Relaxed structures from a DFT study of As on Si's site next to a vacancy of O in SiO2 (P3221)

They can include metastable forms and reference structures, such as a clean host or a free molecule. Learned potentials proposed many of the starting structures, and made any amorphous part.

A periodic cell (AsO95Si47, net moment 1 μB), relaxed in HSE06:
143
Lattice="-12.4556 4.3147 0 -2.4911 -12.9442 0 7.4733 4.3147 10.9336" pbc="T T T"
Si -6.149 -10.706 0.004
Si -8.593 -6.418 0.046
Si -11.133 -2.064 0.005
Si -6.184 -2.056 0.008
O -11.972 -6.47 0.614
O -2.222 -6.162 0.605
O -4.708 -10.459 0.686
O -7.13 -6.125 0.656
O -9.719 -1.787 0.72
O -4.756 -1.793 0.704
O -12.217 2.52 0.693
O -7.241 2.54 0.697
O -2.174 -11.132 1.141
O -12.211 -2.525 1.116
O -7.24 -2.539 1.13
O -2.259 -2.51 1.097
O -9.724 1.783 1.111
O -4.74 1.804 1.119
O -4.675 -6.828 1.177
O -9.522 -6.911 1.271
Si -3.628 -10.885 1.811
Si -6.122 -6.568 1.838
Si -1.195 -6.563 1.784
Si -8.659 -2.261 1.84
Si -3.675 -2.241 1.813
Si -11.147 2.067 1.811
Si -6.169 2.078 1.815
Si -11.008 -6.719 1.869
O -1.683 -7.916 2.51
O -9.166 -3.615 2.546
O -4.155 -3.596 2.538
O 0.815 -3.605 2.525
O -6.665 0.722 2.53
O -1.616 0.699 2.531
O -6.62 -7.922 2.552
O -11.479 -8.033 2.664
O -3.547 -9.71 2.918
O -11.017 -5.465 2.885
O -6.028 -5.394 2.94
O -1.104 -5.37 2.862
O -8.511 -1.1 2.947
O -3.52 -1.075 2.915
O 1.45 -1.085 2.917
O -6.019 3.233 2.929
Si -2.611 -8.615 3.635
Si -10.124 -4.347 3.619
Si -0.145 -4.311 3.609
Si -7.582 0.011 3.649
Si -2.572 0.01 3.633
Si -7.571 -8.622 3.652
Si -5.088 -4.295 3.651
Si -10.07 4.292 3.683
O -11.145 -3.289 4.281
O -1.066 -3.217 4.346
O -3.514 1.109 4.336
O 1.443 1.12 4.318
O -8.508 -7.522 4.36
O -3.544 -7.517 4.353
O -6.03 -3.202 4.366
O -8.535 1.095 4.367
O -1.677 -9.316 4.747
O 0.765 -5.064 4.704
O -9.199 -5.017 4.761
O -4.147 -4.993 4.759
O -6.631 -0.676 4.757
O -1.654 -0.694 4.758
O -4.164 3.611 4.777
O -9.247 3.581 4.868
Si 1.242 -6.437 5.391
Si -8.68 -6.368 5.471
Si -3.686 -6.362 5.471
Si -1.179 -2.06 5.465
Si -6.166 -2.04 5.476
Si -8.689 2.222 5.51
Si -3.689 2.237 5.473
Si 1.291 2.26 5.451
O -9.742 -1.919 6.003
O -7.27 -6.075 6.192
O -2.269 -6.114 6.194
O -4.747 -1.791 6.196
O 0.252 -1.814 6.163
O -7.261 2.521 6.189
O -2.29 2.483 6.229
O 2.709 2.511 6.171
O 0.222 -6.852 6.568
O -4.775 -6.811 6.57
O 2.728 -2.596 6.636
O -7.25 -2.484 6.586
O -2.248 -2.511 6.585
O -4.781 1.745 6.555
O 0.216 1.793 6.561
O -7.257 6.089 6.576
Si -8.723 -2.264 7.198
Si -1.192 -6.593 7.296
Si -6.187 -6.538 7.296
Si -3.668 -2.257 7.301
Si 1.297 -2.277 7.304
Si -6.184 2.04 7.286
Si -1.186 2.039 7.316
Si 3.779 2.049 7.285
O -1.667 -7.963 7.994
O 3.289 -7.914 7.975
O -4.14 -3.618 8.016
O 0.781 -3.628 8.003
O -6.704 0.687 8.002
O 3.297 0.693 8.006
O -4.165 5.035 8
O -1.617 0.673 8.06
O 3.708 -5.317 8.209
O -1.046 -5.455 8.429
O -6.046 -5.38 8.406
O -3.527 -1.099 8.417
O 1.431 -1.106 8.407
O -6.008 3.197 8.394
O -1.054 3.208 8.42
O 3.923 3.215 8.389
Si -7.765 -0.007 9.02
Si 2.377 -8.634 9.094
Si -5.123 -4.267 9.125
Si -0.114 -4.346 9.13
Si 2.354 0.006 9.118
Si -5.083 4.305 9.105
Si -0.122 4.319 9.121
Si -2.571 -0.033 9.154
O -6.103 -3.128 9.735
O 1.436 -7.556 9.83
O 3.804 -3.186 9.766
O 1.412 1.116 9.809
O -6.033 5.383 9.829
O -1.049 5.451 9.796
O -1.053 -3.26 9.858
O -3.521 1.065 9.854
O 0.854 -5.026 10.226
O -4.137 3.601 10.207
O 5.821 3.603 10.184
O -4.217 -4.984 10.256
O -1.681 -0.758 10.289
O 3.278 -0.672 10.257
O 0.792 3.63 10.258
Si 3.779 -2.051 10.918
As -6.081 -1.765 10.863
Si 6.293 2.251 10.918
Si -1.197 6.595 10.928

A periodic cell (AsO95Si47, charge -1), relaxed in HSE06:
143
Lattice="-12.4556 4.3147 0 -2.4911 -12.9442 0 7.4733 4.3147 10.9336" pbc="T T T"
Si -6.21 -10.703 0.001
Si -6.168 -2.08 0.02
Si -8.63 -6.442 0.097
O -7.12 -6.179 0.621
O -2.209 -6.17 0.624
O -4.837 -10.372 0.749
O -9.692 -1.785 0.701
O -4.744 -1.776 0.706
O -12.212 2.561 0.73
O -7.276 2.603 0.695
O -12.063 -6.988 0.786
O -2.27 -10.933 0.944
O -12.183 -2.487 1.121
O -2.244 -2.507 1.077
O -4.823 1.737 1.065
O -9.728 1.777 1.058
O -4.662 -6.849 1.189
O -7.225 -2.522 1.158
O -9.481 -6.887 1.38
Si -3.638 -10.793 1.745
Si -6.115 -6.576 1.822
Si -1.168 -6.537 1.793
Si -8.661 -2.264 1.846
Si -3.647 -2.219 1.802
Si -11.102 2.123 1.816
Si -6.214 2.086 1.797
Si -11.022 -6.817 1.931
O -9.181 -3.615 2.542
O -4.128 -3.57 2.529
O -6.748 0.746 2.514
O -1.573 0.764 2.482
O -6.608 -7.904 2.589
O -1.644 -7.86 2.578
O 0.865 -3.533 2.568
O -11.097 -5.416 2.784
O -1.07 -5.308 2.829
O -3.535 -9.665 2.904
O -6.025 -5.362 2.886
O -3.464 -1.04 2.881
O -5.984 3.219 2.916
O -10.868 3.298 2.886
O -8.542 -1.108 2.961
O -8.73 4.934 3.025
Si -2.601 -8.596 3.648
Si -10.184 -4.363 3.57
Si -5.081 -4.281 3.616
Si -0.117 -4.272 3.607
Si -2.514 0.058 3.584
Si -7.561 -8.634 3.665
Si -7.619 0.013 3.654
Si -9.98 4.293 3.794
O -11.166 -3.284 4.271
O -6.014 -3.184 4.331
O -1.059 -3.194 4.34
O -3.483 1.114 4.317
O -8.505 -7.563 4.397
O -3.562 -7.524 4.375
O -8.57 1.074 4.401
O 1.468 1.11 4.361
O -9.274 -5.069 4.708
O 0.769 -5.053 4.701
O -4.145 -4.989 4.721
O -6.631 -0.668 4.731
O -1.585 -0.651 4.699
O -1.69 -9.321 4.766
O -4.165 3.587 4.792
O -9.34 3.503 5.045
Si 1.236 -6.434 5.385
Si -1.164 -2.018 5.438
Si -8.719 -6.378 5.461
Si -3.708 -6.347 5.465
Si -6.173 -2.035 5.454
Si -3.71 2.205 5.483
Si 1.284 2.259 5.472
Si -8.735 2.131 5.61
O -9.755 -1.927 6.003
O -2.289 -6.111 6.187
O -7.316 -6.039 6.179
O -4.765 -1.769 6.187
O 0.26 -1.8 6.155
O 2.683 2.531 6.222
O -7.316 2.396 6.309
O -2.325 2.444 6.27
O -7.268 -2.516 6.526
O -2.256 -2.439 6.54
O -4.815 1.686 6.535
O -4.812 -6.751 6.562
O 0.203 -6.828 6.563
O 0.197 1.785 6.57
O -7.283 6.084 6.584
O 2.668 -2.74 6.696
Si -8.715 -2.258 7.193
Si -1.218 -6.602 7.286
Si -6.224 -6.467 7.289
Si 1.253 -2.31 7.323
Si -3.672 -2.238 7.279
Si -1.2 2.015 7.335
Si 3.767 2.05 7.314
Si -6.181 1.945 7.369
O 3.287 -7.926 7.948
O -1.673 -7.996 7.958
O -4.099 -3.629 7.956
O 0.639 -3.615 8.022
O 3.289 0.694 8.037
O -4.167 5.095 8.002
O -1.592 0.646 8.094
O 3.759 -5.317 8.182
O -6.605 0.62 8.162
O -1.123 -5.486 8.445
O -6.098 -5.281 8.366
O -3.525 -1.1 8.415
O 1.423 -1.121 8.399
O -5.955 3.189 8.384
O -1.07 3.195 8.427
O 3.931 3.21 8.42
Si 2.398 -8.625 9.091
Si -5.131 -4.186 9.087
Si 2.369 -0.046 9.134
Si -5.057 4.315 9.095
Si -0.109 4.294 9.106
Si -0.225 -4.354 9.154
Si -7.636 -0.225 9.18
Si -2.573 -0.05 9.176
O -6.045 -2.968 9.602
O 1.464 -7.539 9.825
O 3.885 -3.337 9.849
O -3.51 1.075 9.848
O -5.998 5.386 9.846
O -1.002 5.435 9.797
O -1.165 -3.288 9.905
O 1.438 1.041 9.878
O -4.247 -5.015 10.157
O 0.758 -5.034 10.23
O 3.312 -0.779 10.212
O -4.093 3.617 10.188
O 0.818 3.581 10.216
O 5.848 3.613 10.177
O -1.711 -0.778 10.33
As -6.025 -1.581 10.765
Si 3.812 -2.146 10.912
Si -3.64 2.263 10.93
Si 6.322 2.267 10.919
Si -1.206 6.615 10.883

A periodic cell (AsO95Si47, net moment 1 μB), relaxed in DD-r2SCAN (41.7% exact exchange):
143
Lattice="-12.2604 4.2471 0 -2.4521 -12.7414 0 7.3562 4.2471 10.7833" pbc="T T T"
Si -6.04 -10.51 0.001
Si -8.45 -6.297 0.043
Si -10.94 -2.002 0.003
Si -6.065 -2.002 0.007
O -4.589 -10.284 0.635
O -11.751 -6.365 0.579
O -2.142 -6.068 0.561
O -6.982 -6.036 0.621
O -11.971 2.485 0.644
O -7.077 2.507 0.65
O -9.512 -1.757 0.669
O -4.626 -1.758 0.654
O -2.087 -10.917 1.132
O -11.97 -2.473 1.138
O -2.167 -2.474 1.118
O -9.52 1.756 1.134
O -4.617 1.773 1.137
O -4.559 -6.722 1.191
O -7.071 -2.499 1.15
O -9.34 -6.814 1.272
Si -3.547 -10.724 1.772
Si -10.826 -6.647 1.84
Si -6.013 -6.489 1.815
Si -1.161 -6.479 1.759
Si -8.504 -2.249 1.811
Si -3.594 -2.224 1.785
Si -10.956 2.009 1.786
Si -6.057 2.025 1.788
O -1.67 -7.832 2.441
O 0.78 -3.597 2.443
O -1.59 0.653 2.446
O -6.526 -7.84 2.491
O -9.042 -3.601 2.469
O -4.107 -3.575 2.463
O -6.58 0.671 2.455
O -11.32 -7.965 2.585
O -3.51 -9.594 2.91
O -10.864 -5.429 2.88
O -5.954 -5.345 2.933
O -1.12 -5.322 2.86
O -8.4 -1.122 2.941
O -3.474 -1.09 2.906
O 1.402 -1.119 2.925
O -5.946 3.145 2.925
Si -7.476 -8.487 3.608
Si -2.591 -8.478 3.585
Si -9.992 -4.281 3.564
Si -5.03 -4.223 3.597
Si -0.17 -4.24 3.557
Si -7.489 0.013 3.595
Si -2.54 0.021 3.572
Si -9.932 4.216 3.637
O -11.003 -3.203 4.176
O -1.069 -3.116 4.243
O -3.47 1.142 4.225
O 1.406 1.136 4.224
O -8.4 -7.361 4.262
O -3.51 -7.361 4.262
O -5.956 -3.107 4.266
O -8.429 1.119 4.265
O -1.666 -9.132 4.716
O -9.08 -4.895 4.73
O -4.098 -4.87 4.726
O 0.729 -4.944 4.676
O -6.551 -0.618 4.729
O -1.637 -0.629 4.724
O -9.11 3.567 4.843
O -4.129 3.593 4.761
Si 1.233 -6.319 5.309
Si -8.528 -6.239 5.395
Si -3.609 -6.234 5.396
Si -6.057 -1.982 5.4
Si -1.143 -1.996 5.385
Si -8.535 2.205 5.436
Si -3.616 2.22 5.398
Si 1.293 2.244 5.375
O -9.544 -1.899 5.863
O 0.299 -1.781 6.04
O 2.723 2.475 6.046
O -7.102 -5.967 6.062
O -2.176 -6.013 6.065
O -4.628 -1.755 6.077
O -2.202 2.445 6.103
O -7.095 2.462 6.073
O 0.272 -6.75 6.513
O -4.645 -6.688 6.526
O -2.165 -2.463 6.524
O -7.095 -2.446 6.527
O -4.653 1.694 6.501
O 0.268 1.762 6.509
O -7.087 5.998 6.529
O 2.733 -2.558 6.579
Si -8.579 -2.256 7.084
Si -1.155 -6.512 7.193
Si -6.074 -6.441 7.197
Si 1.29 -2.265 7.201
Si -3.595 -2.239 7.2
Si -6.066 1.97 7.194
Si -1.148 1.984 7.214
Si 3.738 1.994 7.186
O -1.663 -7.878 7.844
O 3.215 -7.84 7.819
O 0.747 -3.614 7.85
O -4.093 -3.6 7.868
O -6.612 0.627 7.878
O -1.607 0.618 7.911
O 3.228 0.637 7.856
O -4.115 4.928 7.851
O 3.607 -5.271 8.107
O -1.051 -5.411 8.349
O -5.986 -5.313 8.329
O -3.493 -1.121 8.343
O 1.383 -1.13 8.327
O -5.924 3.105 8.31
O -1.059 3.117 8.341
O 3.835 3.121 8.317
Si -7.677 -0.031 8.898
Si 2.314 -8.498 8.967
Si -0.139 -4.275 9.001
Si -5.064 -4.189 9.003
Si -2.551 -0.031 9.03
Si 2.298 0 8.99
Si -5.022 4.243 8.975
Si -0.141 4.25 8.994
O 3.728 -3.119 9.611
O -6.003 -3.016 9.577
O 1.376 1.131 9.643
O -1.053 5.398 9.63
O 1.391 -7.389 9.65
O -1.063 -3.163 9.678
O -3.486 1.093 9.68
O -5.961 5.343 9.65
O -4.169 -4.87 10.145
O 0.815 -4.898 10.124
O 3.217 -0.633 10.14
O -4.086 3.595 10.102
O 0.768 3.611 10.147
O 5.71 3.595 10.084
O -1.671 -0.7 10.19
As -5.952 -1.685 10.707
Si 3.736 -2.007 10.766
Si 6.214 2.241 10.765
Si -1.161 6.513 10.777

A periodic cell (AsO95Si47, charge -1), relaxed in DD-r2SCAN (41.7% exact exchange):
143
Lattice="-12.2604 4.2471 0 -2.4521 -12.7414 0 7.3562 4.2471 10.7833" pbc="T T T"
Si -10.912 -1.988 0.001
Si -6.042 -2.03 0.023
Si -8.474 -6.318 0.102
O -6.959 -6.085 0.588
O -2.116 -6.082 0.577
O -7.095 2.55 0.643
O -4.686 -10.214 0.677
O -11.783 -6.826 0.678
O -4.605 -1.753 0.66
O -9.477 -1.749 0.657
O -11.954 2.509 0.665
O -2.149 -10.712 0.985
O -2.14 -2.475 1.11
O -9.507 1.749 1.105
O -4.675 1.709 1.1
O -4.535 -6.737 1.215
O -7.051 -2.485 1.181
O -11.931 -2.434 1.154
O -9.273 -6.781 1.398
Si -3.546 -10.636 1.719
Si -5.999 -6.496 1.806
Si -1.127 -6.462 1.773
Si -8.499 -2.25 1.822
Si -3.559 -2.209 1.782
Si -6.087 2.028 1.776
Si -10.912 2.053 1.792
Si -10.825 -6.732 1.882
O -6.645 0.689 2.446
O -1.542 0.715 2.407
O -6.507 -7.826 2.528
O -1.635 -7.786 2.502
O -9.051 -3.596 2.47
O -4.074 -3.555 2.464
O -11.436 0.707 2.481
O -10.936 -5.384 2.791
O -1.09 -5.274 2.842
O -3.511 -9.55 2.906
O -5.95 -5.314 2.89
O -3.414 -1.058 2.88
O 1.51 -1.061 2.903
O -5.911 3.131 2.917
O -8.629 4.782 2.901
O -8.42 -1.128 2.957
Si -10.044 -4.295 3.522
Si -2.481 0.066 3.531
Si -7.463 -8.497 3.622
Si -2.584 -8.461 3.602
Si -5.022 -4.208 3.572
Si -0.144 -4.208 3.56
Si -7.518 0.018 3.604
Si -9.85 4.213 3.739
O -11.016 -3.195 4.175
O -5.94 -3.083 4.233
O -1.063 -3.093 4.237
O -3.442 1.148 4.208
O -8.395 -7.398 4.297
O -3.522 -7.361 4.287
O -8.459 1.106 4.295
O 1.437 1.128 4.261
O -1.681 -9.138 4.739
O -9.145 -4.94 4.688
O -4.102 -4.861 4.705
O 0.733 -4.933 4.683
O -6.553 -0.609 4.718
O -1.575 -0.589 4.682
O -4.13 3.57 4.781
O -9.196 3.493 5.01
Si 1.229 -6.315 5.312
Si -8.56 -6.248 5.389
Si -3.628 -6.217 5.401
Si -6.063 -1.977 5.386
Si -1.132 -1.962 5.366
Si -3.634 2.187 5.41
Si 1.289 2.242 5.395
Si -8.58 2.121 5.53
O -9.557 -1.899 5.879
O 0.303 -1.779 6.04
O -2.193 -6.006 6.068
O -7.139 -5.936 6.052
O -4.645 -1.737 6.076
O -2.232 2.403 6.144
O 2.704 2.491 6.094
O -7.149 2.347 6.187
O 0.253 -6.731 6.515
O -4.676 -6.636 6.529
O -7.112 -2.482 6.476
O -2.175 -2.407 6.489
O -4.684 1.634 6.484
O 0.256 1.748 6.517
O -7.106 5.995 6.539
O 2.675 -2.7 6.631
Si -8.572 -2.262 7.089
Si -1.179 -6.521 7.192
Si -6.107 -6.375 7.198
Si 1.248 -2.305 7.223
Si -3.6 -2.222 7.189
Si -1.155 1.951 7.234
Si 3.729 1.989 7.214
Si -6.064 1.876 7.271
O -1.669 -7.909 7.816
O 3.209 -7.866 7.793
O -4.057 -3.605 7.83
O 0.616 -3.611 7.873
O -1.576 0.584 7.947
O 3.222 0.631 7.881
O -4.118 4.983 7.858
O -6.529 0.553 8.022
O 3.659 -5.3 8.117
O -6.035 -5.219 8.294
O 1.379 -1.154 8.325
O -3.487 -1.116 8.341
O -5.869 3.087 8.31
O -1.122 -5.444 8.373
O -1.062 3.093 8.352
O 3.84 3.107 8.353
Si 2.331 -8.499 8.967
Si -0.241 -4.287 9.034
Si -5.072 -4.115 8.981
Si 2.316 -0.056 9.007
Si -4.998 4.246 8.971
Si -0.124 4.217 8.986
Si -7.553 -0.239 9.061
Si -2.547 -0.048 9.059
O -5.961 -2.882 9.463
O 1.413 -7.382 9.643
O -1.012 5.362 9.64
O 3.805 -3.271 9.701
O -1.162 -3.192 9.737
O -3.46 1.109 9.677
O 1.405 1.055 9.71
O -5.937 5.338 9.665
O -4.197 -4.922 10.054
O 0.729 -4.913 10.135
O 3.257 -0.74 10.1
O -4.043 3.612 10.092
O 0.806 3.561 10.111
O 5.733 3.597 10.082
O -1.69 -0.72 10.233
As -5.923 -1.492 10.591
Si -1.163 6.518 10.741
Si 1.269 -6.267 10.781
Si 3.775 -2.099 10.769
Si 6.244 2.249 10.766

A periodic cell (AsO95Si47, net moment 1 μB), relaxed in r2SCAN:
143
Lattice="-12.2978 4.2601 0 -2.4596 -12.7802 0 7.3787 4.2601 10.8319" pbc="T T T"
Si -8.47 -6.301 0.04
Si -10.97 -1.998 0.004
Si -6.076 -1.998 0.005
O -11.736 -6.343 0.523
O -4.574 -10.305 0.616
O -2.121 -6.073 0.55
O -6.978 -6.043 0.601
O -9.516 -1.751 0.648
O -4.612 -1.753 0.635
O -11.981 2.502 0.626
O -7.075 2.525 0.632
O -2.072 -10.989 1.181
O -4.548 -6.75 1.219
O -11.981 -2.494 1.167
O -7.066 -2.515 1.175
O -2.146 -2.492 1.155
O -9.524 1.747 1.163
O -4.604 1.77 1.16
O -9.343 -6.834 1.295
Si -3.561 -10.774 1.789
Si -10.859 -6.661 1.831
Si -6.028 -6.521 1.822
Si -1.158 -6.512 1.774
Si -8.524 -2.265 1.817
Si -3.603 -2.246 1.797
Si -10.984 2.002 1.796
Si -6.069 2.019 1.794
O -1.685 -7.891 2.426
O -4.128 -3.625 2.446
O -11.522 0.62 2.431
O -6.601 0.639 2.438
O -1.62 0.621 2.438
O -11.379 -8.006 2.545
O -6.551 -7.898 2.475
O -9.072 -3.641 2.454
O -10.926 -5.457 2.911
O -1.142 -5.366 2.909
O -3.55 -9.647 2.953
O -6 -5.385 2.972
O -8.449 -1.144 2.975
O -3.521 -1.122 2.954
O 1.382 -1.145 2.965
O -5.987 3.131 2.963
Si -7.51 -8.515 3.622
Si -2.613 -8.509 3.604
Si -10.034 -4.293 3.578
Si -0.18 -4.255 3.578
Si -5.061 -4.241 3.613
Si -7.522 0.012 3.608
Si -2.574 0.015 3.596
Si -9.972 4.233 3.642
O -11.049 -3.189 4.178
O -1.097 -3.109 4.241
O -3.518 1.159 4.228
O 1.391 1.154 4.223
O -8.449 -7.37 4.259
O -3.543 -7.367 4.261
O -5.999 -3.099 4.257
O -8.473 1.144 4.256
O 0.735 -4.925 4.727
O -1.674 -9.134 4.761
O -9.112 -4.885 4.769
O -4.119 -4.858 4.772
O -6.576 -0.593 4.772
O -1.657 -0.605 4.775
O -4.142 3.634 4.804
O -9.122 3.615 4.868
Si 1.249 -6.324 5.338
Si -8.545 -6.249 5.418
Si -3.614 -6.243 5.423
Si -6.069 -1.98 5.421
Si -1.145 -1.995 5.412
Si -8.548 2.231 5.45
Si -3.618 2.24 5.424
Si 1.307 2.26 5.4
O -9.543 -1.89 5.879
O 0.324 -1.774 6.043
O 2.765 2.494 6.049
O -7.092 -5.976 6.063
O -2.154 -6.018 6.068
O -4.614 -1.754 6.077
O -7.084 2.482 6.073
O -2.171 2.466 6.096
O 0.302 -6.781 6.566
O -4.63 -6.72 6.584
O 2.769 -2.562 6.619
O -7.089 -2.468 6.578
O -2.145 -2.489 6.581
O -4.631 1.702 6.566
O 0.304 1.757 6.565
O -7.076 6.009 6.584
Si -8.594 -2.28 7.122
Si -6.087 -6.471 7.23
Si -1.151 -6.539 7.225
Si -3.602 -2.258 7.233
Si 1.301 -2.279 7.228
Si -6.076 1.971 7.227
Si -1.142 1.982 7.243
Si 3.759 1.99 7.219
O -9.072 -3.645 7.831
O -1.674 -7.926 7.856
O 0.751 -3.653 7.857
O -4.114 -3.638 7.886
O -6.632 0.6 7.886
O -1.619 0.596 7.92
O 3.236 0.609 7.864
O -4.137 4.915 7.864
O 3.606 -5.319 8.182
O -1.073 -5.441 8.408
O -6.03 -5.346 8.39
O 1.366 -1.15 8.384
O -3.528 -1.138 8.397
O -5.974 3.1 8.376
O -1.085 3.112 8.398
O 3.823 3.11 8.382
Si -7.694 -0.038 8.944
Si 2.309 -8.525 9.01
Si -0.148 -4.283 9.039
Si -5.097 -4.199 9.048
Si 2.297 -0.002 9.028
Si -5.055 4.259 9.019
Si -0.153 4.265 9.033
Si -2.572 -0.028 9.068
O 3.73 -3.124 9.647
O -6.057 -3.008 9.595
O 1.376 -7.387 9.665
O -1.087 -3.149 9.696
O -3.522 1.115 9.699
O 1.364 1.149 9.664
O -6.007 5.381 9.674
O -1.079 5.431 9.652
O -4.192 -4.86 10.217
O 0.817 -4.879 10.191
O 3.23 -0.614 10.201
O -4.109 3.636 10.173
O 0.77 3.649 10.21
O 5.718 3.637 10.162
O -1.674 -0.668 10.252
Si 1.329 -6.268 10.829
Si 3.757 -2.005 10.819
As -5.987 -1.668 10.763
Si 6.236 2.26 10.819
Si -1.162 6.542 10.827

A periodic cell (AsO95Si47, charge -1), relaxed in r2SCAN:
143
Lattice="-12.2978 4.2601 0 -2.4596 -12.7802 0 7.3787 4.2601 10.8319" pbc="T T T"
Si -10.943 -1.983 0.014
Si -6.06 -2.018 0.022
Si -8.464 -6.322 0.101
O -11.625 -6.693 0.486
O -2.095 -6.104 0.538
O -4.651 -10.257 0.648
O -6.924 -6.092 0.565
O -4.596 -1.75 0.641
O -11.967 2.514 0.639
O -7.099 2.55 0.631
O -9.486 -1.733 0.653
O -2.102 -10.795 1.062
O -2.125 -2.492 1.148
O -4.653 1.72 1.132
O -7.051 -2.507 1.204
O -11.948 -2.448 1.193
O -9.517 1.72 1.157
O -4.509 -6.762 1.259
O -9.218 -6.806 1.441
Si -3.547 -10.698 1.745
Si -10.817 -6.735 1.818
Si -6.002 -6.529 1.823
Si -1.14 -6.499 1.778
Si -8.519 -2.266 1.835
Si -3.574 -2.231 1.796
Si -10.959 2.023 1.805
Si -6.097 2.021 1.786
O -6.647 0.651 2.438
O -1.561 0.674 2.414
O -6.522 -7.887 2.521
O -1.66 -7.853 2.477
O -9.084 -3.635 2.46
O -4.101 -3.601 2.454
O 0.791 -3.607 2.458
O -11.2 -8.028 2.735
O -10.977 -5.442 2.824
O -5.994 -5.357 2.941
O -1.151 -5.322 2.883
O -3.466 -1.087 2.927
O -3.556 -9.608 2.951
O -8.455 -1.152 3
O 1.45 -1.112 2.955
O -5.959 3.122 2.956
Si -10.084 -4.321 3.538
Si -7.499 -8.526 3.64
Si -2.609 -8.494 3.619
Si -5.053 -4.225 3.599
Si -0.18 -4.239 3.579
Si -7.538 0.015 3.624
Si -2.517 0.055 3.562
Si -9.903 4.226 3.703
O -11.085 -3.211 4.169
O -5.983 -3.077 4.241
O -1.097 -3.095 4.246
O 1.428 1.148 4.238
O -3.488 1.165 4.213
O -8.449 -7.407 4.296
O -3.551 -7.368 4.293
O -8.494 1.132 4.283
O -9.171 -4.927 4.734
O 0.717 -4.941 4.721
O -1.609 -0.576 4.745
O -1.685 -9.143 4.777
O -4.118 -4.848 4.759
O -6.569 -0.582 4.773
O -4.154 3.605 4.832
O -9.17 3.565 4.985
Si 1.232 -6.344 5.327
Si -8.572 -6.258 5.417
Si -3.628 -6.227 5.434
Si -6.075 -1.976 5.423
Si -1.139 -1.969 5.405
Si -3.639 2.204 5.442
Si 1.306 2.252 5.409
Si -8.579 2.17 5.523
O -9.56 -1.92 5.858
O 0.324 -1.77 6.049
O -2.165 -6.01 6.076
O -7.122 -5.949 6.055
O -4.63 -1.749 6.098
O -2.202 2.425 6.141
O 2.748 2.499 6.088
O -7.123 2.386 6.167
O -7.113 -2.493 6.54
O 0.285 -6.776 6.568
O -4.654 -6.667 6.596
O -2.153 -2.445 6.564
O -4.661 1.629 6.555
O 0.291 1.735 6.56
O -7.09 6.005 6.598
O 2.72 -2.66 6.654
Si -8.607 -2.278 7.114
Si -1.168 -6.546 7.229
Si -6.114 -6.403 7.239
Si 1.268 -2.306 7.249
Si -3.602 -2.244 7.246
Si 3.751 1.983 7.244
Si -6.081 1.878 7.301
Si -1.144 1.949 7.262
O -1.68 -7.947 7.843
O -9.087 -3.657 7.81
O -4.072 -3.638 7.892
O 0.648 -3.648 7.877
O 3.234 0.601 7.892
O -4.135 4.972 7.879
O -6.582 0.537 8.028
O -1.583 0.564 7.964
O 3.598 -5.312 8.143
O -1.123 -5.466 8.429
O -6.076 -5.248 8.36
O 1.36 -1.166 8.39
O -3.515 -1.126 8.407
O -5.919 3.083 8.374
O -1.077 3.087 8.407
O 3.825 3.098 8.41
Si 2.32 -8.526 9.008
Si -0.141 4.239 9.033
Si -5.031 4.26 9.016
Si -0.222 -4.292 9.069
Si -5.112 -4.123 9.053
Si -7.638 -0.223 9.092
Si -2.553 -0.047 9.111
Si 2.308 -0.043 9.05
O -6.04 -2.883 9.505
O 1.385 -7.39 9.663
O 3.751 -3.23 9.698
O -3.485 1.123 9.72
O 1.381 1.099 9.713
O -5.992 5.369 9.688
O -1.06 5.396 9.664
O -1.157 -3.175 9.755
O -4.254 -4.919 10.17
O 0.755 -4.894 10.201
O 3.251 -0.687 10.19
O -4.068 3.648 10.164
O 0.796 3.617 10.194
O 5.737 3.636 10.154
O -1.662 -0.686 10.3
As -5.965 -1.463 10.645
Si 1.29 -6.276 10.829
Si 3.781 -2.082 10.817
Si 6.259 2.263 10.817
Si -1.178 6.534 10.81
